Relaxed structures from a DFT study of the etch step (*NH)(*O)SiF2 + H2O(g) → (*O)SiF2(OH) + *NH2 (H2O breaking the Si-N back bond; once the site has reacted with 1 HF) on amorphous Si2N2O with 1.7 NH2, 3.4 OH and 3.4 NH per nm²

They can include metastable forms, forms that only their symmetry keeps from distorting, and reference structures, such as a clean host or a free molecule. Many lattices were held, and may come from another functional. Learned potentials proposed many of the starting structures, and made any amorphous part.

A slab (2 F, 26 H, 38 N, 18 O and 35 Si atoms), relaxed in r2SCAN+rVV10 with the first 43 atoms held:
119
Lattice="10.922 0 0 0.0679 10.7905 0 0 0 25" pbc="T T F"
H 0.708 9.594 6
H 10.115 7.177 6.79
N 0.896 10.101 6.853
H 7.609 5.787 6.981
H 4.85 7.588 7.139
H 3.106 3.447 7.18
H 0.412 4.178 7.151
H 6.426 8.573 7.28
H 3.903 5.499 7.486
H 7.761 3.693 7.649
O 9.733 1.228 7.785
H 4.053 0.94 7.923
N 7.094 8.241 7.956
Si 10.594 10.637 7.956
N 2.712 3.195 8.079
Si 4.576 6.609 8.206
Si 7.427 6.565 8.23
Si 10.137 7.73 8.165
N 9.49 9.339 8.226
N 7.232 0.273 8.261
Si 1.631 9.395 8.302
H 3.095 9.39 8.338
N 7.762 3.069 8.437
Si 1.142 3.917 8.402
H 6.286 0.528 8.525
Si 8.35 1.501 8.583
N 0.922 7.84 8.628
Si 3.59 1.934 8.909
Si 7.85 9.495 8.861
N 6.018 6.035 9.082
N 8.939 6.819 9.06
N 0.775 10.541 9.269
N 3.588 7.161 9.469
O 0.424 2.97 9.571
N 1.164 5.246 9.554
Si 1.85 6.815 9.665
O 4.874 2.335 9.835
O 2.588 1.441 10.069
Si 8.107 3.356 10.133
N 8.503 1.684 10.305
N 9.365 4.446 10.44
Si 9.002 6.091 10.548
Si 0.161 4.258 10.594
Si 1.474 0.425 10.613
N 7.663 9.648 10.592
Si 6.153 5.452 10.716
N 6.683 3.82 10.95
Si 7.773 0.525 11.241
Si 3.818 7.146 11.186
O 2.453 9.985 11.23
Si 5.571 2.554 11.303
O 10.337 6.62 11.272
N 7.504 6.318 11.351
N 2.089 7.228 11.351
O 4.772 5.848 11.486
N 6.25 1.064 11.916
N 0.545 1.042 11.963
Si 1.791 8.759 12.061
N 0.125 9.107 12.097
O 4.359 8.325 12.161
N 0.451 4.02 12.339
Si 7.969 9.189 12.28
O 4.696 3.324 12.434
N 8.815 10.71 12.507
Si 10.402 7.63 12.551
Si 10.485 10.631 12.703
Si 0.952 2.458 12.931
Si 7.97 6.396 12.988
N 8.802 7.893 12.962
N 6.599 9.252 13.313
Si 5.892 0.098 13.364
N 2.553 2.378 13.55
N 8.939 5.121 13.647
Si 10.697 5.048 13.729
N 0.307 6.721 13.708
N 2.264 8.663 13.722
Si 3.934 8.954 13.658
N 4.273 10.656 13.692
Si 3.95 3.314 13.854
N 6.804 6.362 14.224
O 0.06 2.162 14.29
O 10.674 10.507 14.34
Si 3.298 1.088 14.504
O 6.71 0.8 14.585
Si 6.434 8.038 14.614
O 6.966 3.476 14.731
O 4.011 4.723 14.722
Si 1.267 7.686 14.774
Si 7.683 4.94 14.851
N 4.785 8.233 14.936
N 4.556 2.204 15.032
Si 0.35 0.887 15.26
N 0.251 4.574 15.281
H 2.893 6.197 15.283
Si 6.257 2.138 15.413
N 2.025 0.585 15.531
H 10.7 9.145 15.472
H 0.344 3.626 15.587
H 4.311 7.629 15.589
H 0.879 5.214 15.762
N 2.164 6.681 15.781
O 7.431 8.383 15.876
O 0.39 8.512 15.873
H 7.71 9.303 15.914
H 2.248 10.575 16.138
Si 4.262 4.618 16.349
N 7.94 5.192 16.539
O 10.513 1.035 16.681
H 9.568 1.244 16.664
H 2.446 7.002 16.692
H 8.139 6.163 16.771
N 6.94 1.705 16.927
F 4.451 6.119 16.865
O 5.58 3.931 16.954
F 2.984 4.025 17.044
H 6.414 4.504 16.987
H 8.658 4.607 16.956
H 7.007 0.708 17.083
H 6.641 2.172 17.768

A slab (2 F, 26 H, 38 N, 18 O and 35 Si atoms), relaxed in r2SCAN+rVV10 with the first 43 atoms held:
119
Lattice="10.922 0 0 0.0679 10.7905 0 0 0 25" pbc="T T F"
H 0.708 9.594 6
H 10.115 7.177 6.79
N 0.896 10.101 6.853
H 7.608 5.787 6.981
H 4.85 7.588 7.139
H 3.106 3.447 7.18
H 0.412 4.178 7.15
H 6.426 8.573 7.28
H 3.903 5.499 7.486
H 7.761 3.693 7.649
O 9.733 1.228 7.785
H 4.053 0.94 7.923
N 7.094 8.241 7.956
Si 10.594 10.637 7.956
N 2.712 3.195 8.079
Si 4.576 6.609 8.206
Si 7.427 6.565 8.23
Si 10.137 7.73 8.165
N 9.49 9.339 8.226
N 7.232 0.273 8.261
Si 1.631 9.395 8.302
H 3.095 9.39 8.338
N 7.762 3.068 8.436
Si 1.142 3.917 8.402
H 6.286 0.528 8.525
Si 8.35 1.5 8.583
N 0.922 7.84 8.628
Si 3.59 1.934 8.909
Si 7.85 9.495 8.861
N 6.018 6.035 9.082
N 8.939 6.819 9.06
N 0.775 10.541 9.269
N 3.588 7.161 9.469
O 0.424 2.97 9.571
N 1.164 5.246 9.554
Si 1.85 6.815 9.665
O 4.874 2.335 9.835
O 2.588 1.441 10.069
Si 8.107 3.356 10.133
N 8.503 1.684 10.304
N 9.365 4.446 10.44
Si 9.002 6.091 10.548
Si 0.161 4.258 10.594
Si 1.472 0.428 10.611
N 7.662 9.646 10.592
Si 6.155 5.453 10.718
N 6.686 3.821 10.948
Si 7.776 0.522 11.239
Si 3.819 7.143 11.185
O 2.452 9.988 11.223
Si 5.575 2.553 11.296
O 10.341 6.612 11.274
N 2.087 7.227 11.35
N 7.509 6.309 11.363
O 4.773 5.846 11.485
N 6.257 1.069 11.916
N 0.536 1.044 11.957
Si 1.791 8.763 12.051
N 0.123 9.107 12.093
O 4.36 8.324 12.151
Si 7.965 9.185 12.284
O 4.694 3.331 12.41
N 0.448 4.024 12.353
Si 10.4 7.631 12.548
N 8.814 10.707 12.507
Si 10.482 10.63 12.702
Si 0.951 2.451 12.929
Si 7.964 6.392 13.009
N 8.803 7.889 12.961
N 6.598 9.256 13.316
Si 5.898 0.1 13.36
N 2.554 2.367 13.519
N 8.926 5.121 13.695
Si 10.685 5.058 13.711
N 0.307 6.721 13.711
N 2.264 8.678 13.705
Si 3.941 8.951 13.652
N 4.28 10.651 13.671
Si 3.95 3.306 13.828
O 0.076 2.177 14.302
N 6.812 6.392 14.25
O 10.677 10.519 14.337
Si 3.3 1.078 14.475
O 6.738 0.812 14.577
Si 6.418 8.054 14.64
O 3.997 4.712 14.684
Si 1.278 7.715 14.762
O 6.888 3.556 14.893
Si 7.672 4.995 14.95
N 4.769 8.237 14.941
N 4.561 2.183 14.977
H 2.626 6.035 15.224
Si 0.366 0.888 15.262
N 0.298 4.559 15.301
Si 6.239 2.126 15.399
N 2.039 0.579 15.516
H 10.629 9.099 15.476
H 10.787 3.693 15.599
H 4.232 7.64 15.564
N 2.307 6.834 15.755
H 10.876 5.283 15.933
O 0.356 8.494 15.86
O 7.422 8.453 15.88
H 7.659 9.387 15.888
H 2.273 10.576 16.129
H 1.836 4.278 16.29
Si 4.033 4.658 16.334
N 8.181 5.257 16.54
O 10.536 1.04 16.686
H 9.583 1.2 16.681
H 1.955 6.55 16.658
F 4.596 6.054 16.83
O 2.608 4.226 16.914
H 8.282 6.212 16.859
N 6.835 1.744 16.958
F 5.122 3.764 17.07
H 6.808 0.761 17.191
H 7.889 4.639 17.281
H 6.544 2.285 17.757
